Relaxed crystal structures

BaHgBi (P63/mmc), relaxed in r2SCAN:
{"group": "P6_3/mmc", "cell": {"a": 5.34, "c": 8.703}, "sites": [["Ba", "2a", 0, 0, 0], ["Hg", "2c", "1/3", "2/3", 0.25], ["Bi", "2d", "1/3", "2/3", 0.75]]}

YbAuBi (F-43m), relaxed in r2SCAN:
{"group": "F-43m", "cell": {"a": 6.875}, "sites": [["Yb", "4a", 0, 0, 0], ["Au", "4c", 0.25, 0.25, 0.25], ["Bi", "4b", 0.5, 0.5, 0.5]]}

LaPtBi (F-43m), relaxed in r2SCAN:
{"group": "F-43m", "cell": {"a": 6.938}, "sites": [["La", "4a", 0, 0, 0], ["Pt", "4c", 0.25, 0.25, 0.25], ["Bi", "4b", 0.5, 0.5, 0.5]]}

LuPtBi (F-43m), relaxed in r2SCAN:
{"group": "F-43m", "cell": {"a": 6.621}, "sites": [["Lu", "4a", 0, 0, 0], ["Pt", "4c", 0.25, 0.25, 0.25], ["Bi", "4b", 0.5, 0.5, 0.5]]}

LaRhBi (Pnma), relaxed in r2SCAN:
{"group": "Pnma", "cell": {"a": 7.64, "b": 4.835, "c": 8.03}, "sites": [["La", "4c", 0.0197, 0.25, 0.6969], ["Rh", "4c", 0.2937, 0.25, 0.4222], ["Bi", "4c", 0.1812, 0.25, 0.0911]]}

LaBiAs (P4/nmm), relaxed in r2SCAN:
{"group": "P4/nmm", "origin": 2, "cell": {"a": 4.455, "c": 8.833}, "sites": [["La", "2c", 0.25, 0.25, 0.3235], ["As", "2c", 0.25, 0.25, 0.6624], ["Bi", "2a", 0.75, 0.25, 0]]}

LaPtBi (P63mc), relaxed in r2SCAN:
{"group": "P6_3mc", "cell": {"a": 4.713, "c": 8.292}, "sites": [["La", "2a", 0, 0, 0], ["Pt", "2b", "1/3", "2/3", 0.3087], ["Bi", "2b", "1/3", "2/3", 0.7385]]}

LaBiAs (P4/nmm), relaxed in r2SCAN:
{"group": "P4/nmm", "origin": 2, "cell": {"a": 4.407, "c": 28.814}, "sites": [["La", "2c", 0.25, 0.25, 0.2329], ["As", "2c", 0.25, 0.25, 0.3378], ["La", "2c", 0.25, 0.25, 0.4465], ["As", "2c", 0.25, 0.25, 0.5535], ["La", "2c", 0.25, 0.25, 0.6592], ["As", "2c", 0.25, 0.25, 0.7651], ["Bi", "2c", 0.25, 0.25, 0.1022], ["Bi", "2c", 0.25, 0.25, -0.0138], ["Bi", "2c", 0.25, 0.25, 0.8673]]}
